Relaxed structures from a DFT study of an adlayer of chd on Ru/Si-terminated CsCl-type RuSi(110)

They can include metastable forms and reference structures, such as a clean host or a free molecule. Learned potentials proposed many of the starting structures, and made any amorphous part.

A slab (C6H8Ru32Si32), relaxed in rev-vdW-DF2 with the first 32 atoms held:
78
Lattice="10.1525 0 0 -3.3842 9.5719 0 0 0 25" pbc="T T F"
Ru 0.846 1.196 6
Si 3.384 1.196 6
Ru 5.922 1.196 6
Si 8.46 1.196 6
Si 0 3.59 6
Ru 2.538 3.59 6
Si 5.076 3.59 6
Ru 7.614 3.59 6
Ru -0.846 5.982 6
Si 1.692 5.982 6
Ru 4.23 5.982 6
Si 6.768 5.982 6
Si -1.692 8.375 6
Ru 0.846 8.375 6
Si 3.384 8.375 6
Ru 5.922 8.375 6
Si 0 0 8.072
Ru 2.538 0 8.072
Si 5.076 0 8.072
Ru 7.614 0 8.072
Ru -0.846 2.393 8.072
Si 1.692 2.393 8.072
Ru 4.23 2.393 8.072
Si 6.768 2.393 8.072
Si -1.692 4.786 8.072
Ru 0.846 4.786 8.072
Si 3.384 4.786 8.072
Ru 5.922 4.786 8.072
Ru -2.538 7.179 8.072
Si 0 7.179 8.072
Ru 2.538 7.179 8.072
Si 5.076 7.179 8.072
Ru 0.844 1.188 10.085
Ru 5.926 1.201 10.085
Ru 2.546 3.594 10.085
Ru 7.575 3.618 10.127
Ru -0.886 6.009 10.126
Ru 4.267 5.954 10.128
Ru 5.962 8.35 10.129
Ru 0.843 8.37 10.085
Si 3.384 1.197 10.156
Si 8.459 1.196 10.172
Si 0.018 3.577 10.183
Si 5.069 3.584 10.208
Si 1.692 5.984 10.172
Si -1.689 8.384 10.208
Si 3.364 8.39 10.183
Si 6.771 5.98 10.252
Ru 2.559 0.028 12.117
Ru 7.623 0.022 12.12
Ru 4.211 2.363 12.117
Ru 9.3 2.374 12.114
Ru 0.862 4.798 12.114
Ru 2.519 7.164 12.12
Si 5.009 7.226 12.126
Si -1.648 4.755 12.153
Si 0.022 0.018 12.26
Si 1.669 2.409 12.296
Si 6.754 2.38 12.252
Si 3.375 4.759 12.261
Ru 5.945 4.793 12.33
Si 0.008 7.196 12.252
Ru 7.618 7.154 12.33
Si 1.714 9.556 12.287
C 5.815 5.755 14.416
C 6.672 6.961 14.416
H 8.303 3.479 14.649
C 6.381 4.479 14.595
H 4.755 5.91 14.631
C -2.089 6.845 14.593
H 6.177 7.911 14.632
H -0.513 5.36 14.652
H 5.69 3.676 14.869
H -1.557 7.761 14.866
C 7.78 4.315 15.152
C -1.476 5.578 15.153
H 7.646 3.975 16.195
H -1.201 5.818 16.196

A slab (C6H8Ru32Si32), relaxed in rev-vdW-DF2 with the first 32 atoms held:
78
Lattice="10.1525 0 0 -3.3842 9.5719 0 0 0 25" pbc="T T F"
Ru 0.846 1.196 6
Si 3.384 1.196 6
Ru 5.922 1.196 6
Si 8.46 1.196 6
Si 0 3.59 6
Ru 2.538 3.59 6
Si 5.076 3.59 6
Ru 7.614 3.59 6
Ru -0.846 5.982 6
Si 1.692 5.982 6
Ru 4.23 5.982 6
Si 6.768 5.982 6
Si -1.692 8.375 6
Ru 0.846 8.375 6
Si 3.384 8.375 6
Ru 5.922 8.375 6
Si 0 0 8.072
Ru 2.538 0 8.072
Si 5.076 0 8.072
Ru 7.614 0 8.072
Ru -0.846 2.393 8.072
Si 1.692 2.393 8.072
Ru 4.23 2.393 8.072
Si 6.768 2.393 8.072
Si -1.692 4.786 8.072
Ru 0.846 4.786 8.072
Si 3.384 4.786 8.072
Ru 5.922 4.786 8.072
Ru -2.538 7.179 8.072
Si 0 7.179 8.072
Ru 2.538 7.179 8.072
Si 5.076 7.179 8.072
Ru 0.89 1.162 10.14
Ru 5.92 1.185 10.092
Ru 2.528 3.588 10.091
Ru 7.614 3.586 10.078
Ru -0.851 5.988 10.097
Ru 4.229 5.982 10.077
Ru 0.8 8.404 10.136
Ru 5.933 8.374 10.098
Si 3.386 1.194 10.222
Si 8.452 1.197 10.184
Si -0.005 3.599 10.179
Si 5.076 3.589 10.162
Si 1.695 5.974 10.183
Si 6.765 5.976 10.171
Si -1.697 8.375 10.212
Si 3.395 8.374 10.178
Ru -0.849 2.402 12.111
Ru 4.249 2.424 12.118
Ru 0.839 4.79 12.138
Ru 5.914 4.777 12.106
Ru 2.543 7.181 12.11
Ru 7.605 7.157 12.141
Ru 4.236 9.564 12.134
Si 5.106 0.018 12.216
Si 1.692 2.425 12.203
Si 0.011 7.169 12.213
Si 6.75 9.569 12.232
Si 6.783 2.398 12.292
Si 3.383 4.802 12.294
Si 8.449 4.762 12.272
Si 5.056 7.163 12.263
Ru -0.847 9.561 12.358
H 7.476 7.325 14.205
C 2.266 0.618 14.599
H 2.776 1.584 14.637
C -0.326 9.019 14.578
H 0.757 9.15 14.66
H -0.376 6.867 14.948
C 0.916 0.567 15.159
H 0.388 1.514 15.299
C -2.37 7.68 15.256
C -0.852 7.798 15.297
C -3.053 8.971 15.513
H 7.419 6.868 15.904
H 6.083 8.965 15.912
H -0.54 7.922 16.355

A slab (C12H16Ru32Si32), relaxed in rev-vdW-DF2 with the first 32 atoms held:
92
Lattice="10.1525 0 0 -3.3842 9.5719 0 0 0 25" pbc="T T F"
Ru 0.846 1.196 6
Si 3.384 1.196 6
Ru 5.922 1.196 6
Si 8.46 1.196 6
Si 0 3.59 6
Ru 2.538 3.59 6
Si 5.076 3.59 6
Ru 7.614 3.59 6
Ru -0.846 5.982 6
Si 1.692 5.982 6
Ru 4.23 5.982 6
Si 6.768 5.982 6
Si -1.692 8.375 6
Ru 0.846 8.375 6
Si 3.384 8.375 6
Ru 5.922 8.375 6
Si 0 0 8.072
Ru 2.538 0 8.072
Si 5.076 0 8.072
Ru 7.614 0 8.072
Ru -0.846 2.393 8.072
Si 1.692 2.393 8.072
Ru 4.23 2.393 8.072
Si 6.768 2.393 8.072
Si -1.692 4.786 8.072
Ru 0.846 4.786 8.072
Si 3.384 4.786 8.072
Ru 5.922 4.786 8.072
Ru -2.538 7.179 8.072
Si 0 7.179 8.072
Ru 2.538 7.179 8.072
Si 5.076 7.179 8.072
Ru 0.804 1.229 10.129
Ru 5.958 1.16 10.11
Ru 2.492 3.611 10.111
Ru 7.661 3.569 10.111
Ru -0.803 5.951 10.13
Ru 4.195 6.02 10.111
Ru 0.89 8.347 10.129
Ru 5.878 8.405 10.13
Si 3.376 1.185 10.157
Si 8.453 1.203 10.228
Si 0 3.59 10.248
Si 5.077 3.59 10.16
Si 1.7 5.977 10.228
Si 6.777 5.995 10.157
Si -1.692 8.376 10.19
Si 3.384 8.376 10.248
Ru 2.557 0.026 12.116
Ru 4.21 2.365 12.077
Si 6.7 2.442 12.116
Si 3.453 4.739 12.116
Ru 5.944 4.816 12.077
Si -0.062 7.224 12.147
Ru 7.596 7.154 12.116
Si -3.321 9.528 12.147
Ru 7.592 0.062 12.329
Si 1.69 2.373 12.257
Ru 9.243 2.393 12.328
Si -1.689 4.806 12.257
Ru 0.912 4.786 12.328
Ru 2.559 7.119 12.329
Si 5.094 7.189 12.257
Si 1.674 9.563 12.257
C 8.397 0.336 14.455
C 9.253 1.539 14.454
H 5.416 1.947 14.547
H 3.415 3.365 14.543
H 6.755 3.828 14.55
C 0.902 5.636 14.455
C 1.75 6.844 14.454
C 7 0.481 14.565
C 8.657 2.812 14.565
C 1.505 4.368 14.566
H 4.744 5.254 14.555
C 3.149 6.707 14.564
H 0.153 1.395 14.713
H -0.152 5.775 14.714
H 1.263 7.789 14.712
H 5.495 8.961 14.714
H 0.865 3.531 14.839
H -0.849 3.643 14.838
H 3.717 7.594 14.838
H 3.041 9.171 14.839
C 6.362 1.747 15.09
C 7.253 3 15.091
C 2.912 4.188 15.089
C 3.794 5.447 15.093
H 6.051 1.516 16.126
H 7.37 3.366 16.128
H 2.8 3.815 16.124
H 4.096 5.68 16.131

A slab (C12H16Ru32Si32), relaxed in rev-vdW-DF2 with the first 32 atoms held:
92
Lattice="10.1525 0 0 -3.3842 9.5719 0 0 0 25" pbc="T T F"
Ru 0.846 1.196 6
Si 3.384 1.196 6
Ru 5.922 1.196 6
Si 8.46 1.196 6
Si 0 3.59 6
Ru 2.538 3.59 6
Si 5.076 3.59 6
Ru 7.614 3.59 6
Ru -0.846 5.982 6
Si 1.692 5.982 6
Ru 4.23 5.982 6
Si 6.768 5.982 6
Si -1.692 8.375 6
Ru 0.846 8.375 6
Si 3.384 8.375 6
Ru 5.922 8.375 6
Si 0 0 8.072
Ru 2.538 0 8.072
Si 5.076 0 8.072
Ru 7.614 0 8.072
Ru -0.846 2.393 8.072
Si 1.692 2.393 8.072
Ru 4.23 2.393 8.072
Si 6.768 2.393 8.072
Si -1.692 4.786 8.072
Ru 0.846 4.786 8.072
Si 3.384 4.786 8.072
Ru 5.922 4.786 8.072
Ru -2.538 7.179 8.072
Si 0 7.179 8.072
Ru 2.538 7.179 8.072
Si 5.076 7.179 8.072
Ru 0.802 1.228 10.127
Ru 5.968 1.16 10.113
Ru 2.502 3.598 10.098
Ru 7.655 3.567 10.104
Ru -0.814 5.96 10.107
Ru 4.22 6.019 10.073
Ru 0.877 8.36 10.098
Ru 5.884 8.41 10.123
Si 3.382 1.19 10.162
Si 8.457 1.201 10.237
Si -0.002 3.594 10.238
Si 5.044 3.623 10.178
Si 1.71 5.956 10.227
Si 6.765 5.997 10.152
Si -1.684 8.378 10.186
Si 3.394 8.374 10.242
Ru 2.552 0.031 12.119
Ru 4.233 2.367 12.077
Si 6.722 2.427 12.1
Ru 5.961 4.821 12.088
Ru 7.592 7.158 12.113
Si -3.324 9.526 12.139
Si 1.69 2.409 12.209
Ru 2.513 7.125 12.227
Si -0.073 7.231 12.157
Ru 7.631 0.039 12.338
Ru 9.246 2.407 12.321
Si -1.663 4.822 12.265
Ru 0.862 4.819 12.267
Si 5.038 7.144 12.265
Si 1.677 9.55 12.26
Si 3.549 4.789 12.641
C 8.512 0.349 14.443
C 9.341 1.57 14.431
C 2.119 6.9 14.426
H 5.501 1.884 14.541
C 8.721 2.831 14.549
C 3.157 4.338 14.495
C 1.666 4.462 14.471
C 1.167 5.774 14.459
C 7.113 0.446 14.571
H 6.79 3.8 14.554
H 0.247 1.447 14.678
H 3.467 3.293 14.659
H 0.127 5.967 14.746
H 1.596 7.837 14.66
H 5.635 8.986 14.698
H -0.792 3.674 14.815
H 1.06 3.643 14.863
H 3.207 9.108 14.857
H 4.195 7.305 14.958
C 6.448 1.704 15.086
C 7.314 2.98 15.086
C 3.349 6.722 15.349
H 4.881 5.175 15.51
C 3.782 5.26 15.545
H 6.137 1.479 16.123
H 7.426 3.344 16.124
H 3.107 7.16 16.335
H 3.465 4.902 16.542

A slab (C12H16Ru32Si32), relaxed in rev-vdW-DF2 with the first 32 atoms held:
92
Lattice="10.1525 0 0 -3.3842 9.5719 0 0 0 25" pbc="T T F"
Ru 0.846 1.196 6
Si 3.384 1.196 6
Ru 5.922 1.196 6
Si 8.46 1.196 6
Si 0 3.59 6
Ru 2.538 3.59 6
Si 5.076 3.59 6
Ru 7.614 3.59 6
Ru -0.846 5.982 6
Si 1.692 5.982 6
Ru 4.23 5.982 6
Si 6.768 5.982 6
Si -1.692 8.375 6
Ru 0.846 8.375 6
Si 3.384 8.375 6
Ru 5.922 8.375 6
Si 0 0 8.072
Ru 2.538 0 8.072
Si 5.076 0 8.072
Ru 7.614 0 8.072
Ru -0.846 2.393 8.072
Si 1.692 2.393 8.072
Ru 4.23 2.393 8.072
Si 6.768 2.393 8.072
Si -1.692 4.786 8.072
Ru 0.846 4.786 8.072
Si 3.384 4.786 8.072
Ru 5.922 4.786 8.072
Ru -2.538 7.179 8.072
Si 0 7.179 8.072
Ru 2.538 7.179 8.072
Si 5.076 7.179 8.072
Ru 5.936 1.2 10.147
Si -0.001 3.61 10.146
Ru 2.577 3.579 10.098
Ru 7.624 3.568 10.087
Ru -0.841 5.996 10.067
Ru 4.19 6.017 10.116
Si 6.79 5.962 10.137
Ru 0.847 8.365 10.149
Ru 5.878 8.415 10.113
Ru 0.89 1.189 10.177
Si 3.376 1.192 10.238
Si 8.458 1.219 10.214
Si 5.091 3.598 10.187
Si 1.697 5.992 10.159
Si -1.687 8.356 10.184
Si 3.392 8.381 10.233
Si 5.08 0.001 12.088
Ru -0.854 2.489 12.134
Ru 0.848 4.84 12.066
Ru 5.941 4.805 12.093
Ru 7.587 7.137 12.09
Si 6.771 9.5 12.123
Si 3.398 4.771 12.204
Si 5.103 7.152 12.161
Ru 4.187 2.365 12.251
Si 6.789 2.446 12.259
Si 1.701 2.491 12.277
Si -0.043 7.161 12.269
Ru 2.596 7.195 12.335
Ru -0.784 9.54 12.304
Ru 4.253 9.566 12.338
Si 8.449 4.814 12.353
C 1.032 2.117 14.094
H -0.089 2.088 14.176
C 1.624 0.756 14.298
C 3.03 0.723 14.427
C 3.777 2.009 14.4
C 2.502 8.108 14.412
C 3.333 9.332 14.416
H 5.042 5.886 14.633
C 3.097 6.844 14.587
H 6.323 7.767 14.599
C 4.731 9.243 14.581
H 6.217 0.695 14.673
H 1.246 4.169 14.727
H 1.446 8.222 14.655
H -2.351 9.521 14.743
H 4.802 1.882 14.77
H 8.617 0.597 14.878
H 2.42 6.037 14.877
H 0.085 9.438 14.945
C 1.558 3.171 15.088
H 3.571 4.058 15.068
C 4.499 6.708 15.142
C 5.375 7.985 15.131
C 3.092 3.088 15.26
H 1.062 3.025 16.065
H 4.376 6.37 16.188
H 5.67 8.223 16.169
H 3.307 2.845 16.319

A slab (C18H24Ru32Si32), relaxed in rev-vdW-DF2 with the first 32 atoms held:
106
Lattice="10.1525 0 0 -3.3842 9.5719 0 0 0 25" pbc="T T F"
Ru 0.846 1.196 6
Si 3.384 1.196 6
Ru 5.922 1.196 6
Si 8.46 1.196 6
Si 0 3.59 6
Ru 2.538 3.59 6
Si 5.076 3.59 6
Ru 7.614 3.59 6
Ru -0.846 5.982 6
Si 1.692 5.982 6
Ru 4.23 5.982 6
Si 6.768 5.982 6
Si -1.692 8.375 6
Ru 0.846 8.375 6
Si 3.384 8.375 6
Ru 5.922 8.375 6
Si 0 0 8.072
Ru 2.538 0 8.072
Si 5.076 0 8.072
Ru 7.614 0 8.072
Ru -0.846 2.393 8.072
Si 1.692 2.393 8.072
Ru 4.23 2.393 8.072
Si 6.768 2.393 8.072
Si -1.692 4.786 8.072
Ru 0.846 4.786 8.072
Si 3.384 4.786 8.072
Ru 5.922 4.786 8.072
Ru -2.538 7.179 8.072
Si 0 7.179 8.072
Ru 2.538 7.179 8.072
Si 5.076 7.179 8.072
Ru 0.804 1.206 10.094
Ru 5.972 1.175 10.092
Ru 2.507 3.617 10.076
Si 5.074 3.595 10.13
Ru 7.645 3.578 10.108
Ru 4.192 6.018 10.107
Ru 0.848 8.346 10.073
Si 3.396 1.17 10.15
Si 8.454 1.183 10.215
Si 0.001 3.589 10.197
Ru -0.859 5.99 10.169
Si 1.701 5.996 10.203
Si 6.777 5.97 10.219
Si -1.684 8.367 10.194
Ru 5.954 8.358 10.169
Si 3.363 8.404 10.251
Ru 4.238 2.399 12.041
Ru 2.514 0.011 12.097
Si 1.762 2.379 12.136
Ru 5.868 4.732 12.1
Si 5.14 7.109 12.136
Si 0.004 0.021 12.232
Ru -0.807 2.431 12.213
Si 6.77 2.351 12.203
Ru 0.872 4.701 12.219
Si 8.402 4.78 12.154
Si 0.07 7.244 12.216
Ru 2.53 7.257 12.244
Si 3.383 4.781 12.276
Ru 4.257 9.511 12.296
Ru -2.484 7.132 12.425
Si 4.928 0.032 12.694
C -0.249 2.854 14.402
C 0.662 3.999 14.352
H 0.11 4.952 14.412
C 2.921 7.528 14.408
C 3.913 8.624 14.439
C 6.843 0.38 14.471
C 5.359 0.524 14.533
H 8.841 3.125 14.524
H 6.652 4.48 14.527
H 3.385 6.56 14.623
C 6.992 7.353 14.621
H 6.669 8.396 14.614
H 5.057 1.572 14.672
H 3.081 2.346 14.68
H -1.141 8.063 14.732
H 5.104 6.282 14.818
C -1.78 7.183 14.819
H 4.919 8.418 14.792
H 7.492 1.17 14.858
H 0.874 7.186 14.944
H 2.606 4.696 15.048
C 0.156 1.683 15.175
H 9.558 0.901 15.33
C 1.823 3.975 15.335
C 6.064 6.388 15.333
C 1.731 7.722 15.364
C 6.65 4.991 15.526
C 2.439 2.591 15.55
C 1.381 9.195 15.619
C 1.388 1.536 15.711
C -1.315 6.096 15.674
H 0.289 9.338 15.669
C 8.031 5.083 16.063
H -0.309 6.167 16.087
H 5.994 4.379 16.166
H 1.629 0.629 16.272
H 1.417 4.329 16.309
H 5.848 6.833 16.328
H 1.965 7.228 16.327
H 3.113 2.61 16.424
H 1.783 9.519 16.597
H 8.404 4.32 16.75

A slab (C18H24Ru32Si32), relaxed in rev-vdW-DF2 with the first 32 atoms held:
106
Lattice="10.1525 0 0 -3.3842 9.5719 0 0 0 25" pbc="T T F"
Ru 0.846 1.196 6
Si 3.384 1.196 6
Ru 5.922 1.196 6
Si 8.46 1.196 6
Si 0 3.59 6
Ru 2.538 3.59 6
Si 5.076 3.59 6
Ru 7.614 3.59 6
Ru -0.846 5.982 6
Si 1.692 5.982 6
Ru 4.23 5.982 6
Si 6.768 5.982 6
Si -1.692 8.375 6
Ru 0.846 8.375 6
Si 3.384 8.375 6
Ru 5.922 8.375 6
Si 0 0 8.072
Ru 2.538 0 8.072
Si 5.076 0 8.072
Ru 7.614 0 8.072
Ru -0.846 2.393 8.072
Si 1.692 2.393 8.072
Ru 4.23 2.393 8.072
Si 6.768 2.393 8.072
Si -1.692 4.786 8.072
Ru 0.846 4.786 8.072
Si 3.384 4.786 8.072
Ru 5.922 4.786 8.072
Ru -2.538 7.179 8.072
Si 0 7.179 8.072
Ru 2.538 7.179 8.072
Si 5.076 7.179 8.072
Ru 2.583 3.571 10.076
Ru 7.576 3.582 10.089
Ru -0.878 6.013 10.062
Si 1.701 5.985 10.115
Ru 4.28 5.972 10.1
Ru 0.818 8.393 10.089
Ru 5.883 8.412 10.139
Ru 0.892 1.183 10.173
Si 3.378 1.186 10.23
Ru 5.954 1.177 10.154
Si 8.457 1.214 10.199
Si -0.017 3.605 10.157
Si 5.078 3.605 10.233
Si 6.795 5.964 10.221
Si -1.672 8.373 10.21
Si 3.374 8.363 10.162
Ru 0.864 4.842 12.023
Ru 9.284 2.436 12.112
Ru 2.524 7.146 12.081
Si 5.003 7.215 12.139
Si 1.735 9.512 12.102
Ru 4.199 2.366 12.223
Si 6.786 2.473 12.2
Si 3.37 4.766 12.249
Si -0.026 7.166 12.235
Ru 7.583 7.168 12.202
Si 6.783 9.508 12.15
Si 1.686 2.534 12.347
Ru 5.931 4.818 12.263
Ru -0.733 9.534 12.278
Ru 7.638 0.004 12.449
Si -1.583 4.737 12.663
H 0.01 1.86 14.205
C 1.116 1.995 14.164
C 1.832 0.684 14.296
C 3.231 0.799 14.428
C 3.843 2.139 14.413
C 6.313 6.089 14.405
C 7.694 6.52 14.351
H 5.907 0.607 14.532
C -1.506 5.36 14.52
H 5.521 6.833 14.522
C 5.947 4.736 14.559
C 3.339 9.455 14.565
C 8.033 0.382 14.696
H 8.155 1.463 14.731
H 6.981 2.843 14.748
H -0.478 5.718 14.683
H 4.882 2.117 14.762
H 3.225 4.201 14.818
H 4.892 4.586 14.756
H 2.082 7.645 14.813
H -2.044 9.398 14.753
H 0.404 9.524 14.842
H -2.214 7.44 14.901
H 6.269 8.533 14.902
C 2.998 8.146 15.144
C 3.054 3.193 15.228
H 1.011 3.925 15.152
C 1.54 2.965 15.267
C 6.855 3.779 15.314
C 5.653 9.178 15.536
C 8.218 4.395 15.625
H -1.179 3.606 15.774
H 9.73 0.321 16.007
C 3.752 7.62 16.126
H 1.233 2.538 16.242
H 3.454 3.209 16.259
H 6.347 3.491 16.253
H 8.162 4.961 16.576
H 3.453 6.683 16.605
C 4.981 8.326 16.627
H 5.711 7.6 17.023
H 4.699 8.966 17.488

A slab (C18H24Ru32Si32), relaxed in rev-vdW-DF2 with the first 32 atoms held:
106
Lattice="10.1525 0 0 -3.3842 9.5719 0 0 0 25" pbc="T T F"
Ru 0.846 1.196 6
Si 3.384 1.196 6
Ru 5.922 1.196 6
Si 8.46 1.196 6
Si 0 3.59 6
Ru 2.538 3.59 6
Si 5.076 3.59 6
Ru 7.614 3.59 6
Ru -0.846 5.982 6
Si 1.692 5.982 6
Ru 4.23 5.982 6
Si 6.768 5.982 6
Si -1.692 8.375 6
Ru 0.846 8.375 6
Si 3.384 8.375 6
Ru 5.922 8.375 6
Si 0 0 8.072
Ru 2.538 0 8.072
Si 5.076 0 8.072
Ru 7.614 0 8.072
Ru -0.846 2.393 8.072
Si 1.692 2.393 8.072
Ru 4.23 2.393 8.072
Si 6.768 2.393 8.072
Si -1.692 4.786 8.072
Ru 0.846 4.786 8.072
Si 3.384 4.786 8.072
Ru 5.922 4.786 8.072
Ru -2.538 7.179 8.072
Si 0 7.179 8.072
Ru 2.538 7.179 8.072
Si 5.076 7.179 8.072
Ru 5.924 1.188 10.129
Si -0.01 3.627 10.136
Ru 2.575 3.584 10.082
Ru 7.578 3.574 10.065
Ru -0.874 6.017 10.076
Si 1.714 5.987 10.142
Ru 5.88 8.414 10.129
Ru 0.893 1.175 10.169
Si 3.362 1.187 10.212
Si 8.453 1.221 10.185
Si 5.08 3.589 10.208
Si 6.8 5.944 10.206
Ru 4.248 5.983 10.157
Ru 0.863 8.345 10.16
Si -1.695 8.37 10.211
Si 3.386 8.375 10.232
Ru 0.876 4.858 12.041
Si 5.066 0.021 12.067
Ru -0.843 2.476 12.091
Si 5.087 7.227 12.135
Ru 4.149 2.368 12.216
Si 6.822 2.455 12.174
Si 3.409 4.77 12.216
Ru 7.547 7.139 12.196
Si -0.04 7.169 12.2
Si 6.749 9.5 12.153
Si 1.685 2.513 12.267
Ru 6.013 4.733 12.266
Ru -0.768 9.539 12.305
Ru 7.566 0.058 12.352
Ru 2.677 7.167 12.4
Si -1.544 4.77 12.67
H -0.151 2.047 14.11
C 0.973 2.111 14.066
C 1.597 0.766 14.271
C 6.314 5.764 14.334
C 7.623 6.435 14.303
C 2.225 8.205 14.317
C 2.971 9.488 14.328
C 2.998 0.796 14.434
C 3.692 2.112 14.375
H 5.428 6.375 14.385
H 1.142 8.256 14.415
H 5.768 0.823 14.459
C -1.44 5.408 14.528
H 7.556 2.745 14.646
C 6.137 4.394 14.571
C 4.349 9.545 14.631
H 5.116 4.078 14.743
H -0.462 5.896 14.678
C 2.891 7.032 14.733
H -2.357 9.523 14.73
H 4.714 2.035 14.767
H 5.876 8.052 14.845
H 8.127 0.959 14.885
H 1.008 4.114 14.882
H 3.292 4.204 14.855
H -2.452 7.341 14.927
H 2.252 6.18 14.985
H 0.079 9.553 14.993
C 1.434 3.125 15.12
C 2.966 3.206 15.19
C 7.193 3.574 15.278
C 4.997 8.408 15.39
C 8.381 4.447 15.67
C 4.016 7.273 15.734
H -0.911 3.821 15.943
H 4.549 6.352 16.008
H 1.027 2.824 16.103
H 3.283 3.122 16.247
H 6.732 3.107 16.168
H 5.392 8.82 16.337
H 8.125 5.046 16.567
H 3.472 7.571 16.655

A slab (C18H24Ru32Si32), relaxed in rev-vdW-DF2 with the first 32 atoms held:
106
Lattice="10.1525 0 0 -3.3842 9.5719 0 0 0 25" pbc="T T F"
Ru 0.846 1.196 6
Si 3.384 1.196 6
Ru 5.922 1.196 6
Si 8.46 1.196 6
Si 0 3.59 6
Ru 2.538 3.59 6
Si 5.076 3.59 6
Ru 7.614 3.59 6
Ru -0.846 5.982 6
Si 1.692 5.982 6
Ru 4.23 5.982 6
Si 6.768 5.982 6
Si -1.692 8.375 6
Ru 0.846 8.375 6
Si 3.384 8.375 6
Ru 5.922 8.375 6
Si 0 0 8.072
Ru 2.538 0 8.072
Si 5.076 0 8.072
Ru 7.614 0 8.072
Ru -0.846 2.393 8.072
Si 1.692 2.393 8.072
Ru 4.23 2.393 8.072
Si 6.768 2.393 8.072
Si -1.692 4.786 8.072
Ru 0.846 4.786 8.072
Si 3.384 4.786 8.072
Ru 5.922 4.786 8.072
Ru -2.538 7.179 8.072
Si 0 7.179 8.072
Ru 2.538 7.179 8.072
Si 5.076 7.179 8.072
Ru 0.903 1.16 10.132
Ru 5.935 1.196 10.124
Si 8.441 1.192 10.141
Si 0.003 3.563 10.123
Ru 2.57 3.596 10.073
Ru 7.583 3.597 10.076
Ru -0.9 6.011 10.145
Ru 4.228 5.995 10.138
Ru 0.86 8.361 10.126
Si 3.354 1.21 10.208
Si 5.073 3.604 10.213
Si 1.701 5.963 10.174
Si 6.783 5.999 10.215
Si -1.689 8.386 10.222
Si 3.38 8.351 10.217
Ru 5.905 8.399 10.164
Ru 9.283 2.324 12.034
Si 5.075 0.026 12.053
Ru 0.833 4.738 12.056
Si -0.009 7.215 12.123
Ru 4.182 2.393 12.212
Si 6.78 2.433 12.183
Si 3.362 4.746 12.209
Ru 5.999 4.827 12.211
Si 5.064 7.204 12.151
Si 6.779 9.524 12.206
Ru 2.646 0 12.296
Si 8.475 4.614 12.317
Ru 2.551 7.127 12.316
Ru 7.557 7.193 12.297
Ru 4.141 9.542 12.368
Si 1.669 2.505 12.484
C -0.962 5.042 14.108
H 0.16 5.115 14.122
C 2.879 9.409 14.239
C 1.19 2.027 14.325
C -1.594 6.39 14.262
C 2.188 8.1 14.33
C 1.881 0.707 14.404
H 5.64 0.714 14.379
H 0.094 1.899 14.387
C 3.916 2.15 14.4
C 6.489 4.994 14.365
C 7.163 6.322 14.425
H 4.989 6.697 14.434
C 3.278 0.812 14.474
H 1.11 8.096 14.466
C 2.899 6.94 14.64
C 4.246 9.535 14.618
H 4.968 2.134 14.709
H 7.011 2.912 14.709
H 5.453 5.024 14.704
H -1.047 7.213 14.739
H 3.398 4.212 14.826
H -2.001 9.408 14.844
H 7.957 0.973 14.884
H 2.321 6.064 14.943
H 6.692 7.158 14.935
H 0.435 9.566 14.943
C 7.212 3.898 15.165
C 4.298 7.06 15.193
H -0.901 3.175 15.263
C 3.215 3.218 15.262
C -1.433 4.132 15.257
C 1.71 2.97 15.421
H 1.167 3.925 15.416
C 4.732 8.473 15.571
H 5.825 8.52 15.704
H 4.411 6.387 16.06
H 6.783 3.852 16.184
H -1.181 4.637 16.209
H 3.688 3.235 16.262
H 1.501 2.501 16.402
H 4.305 8.737 16.562
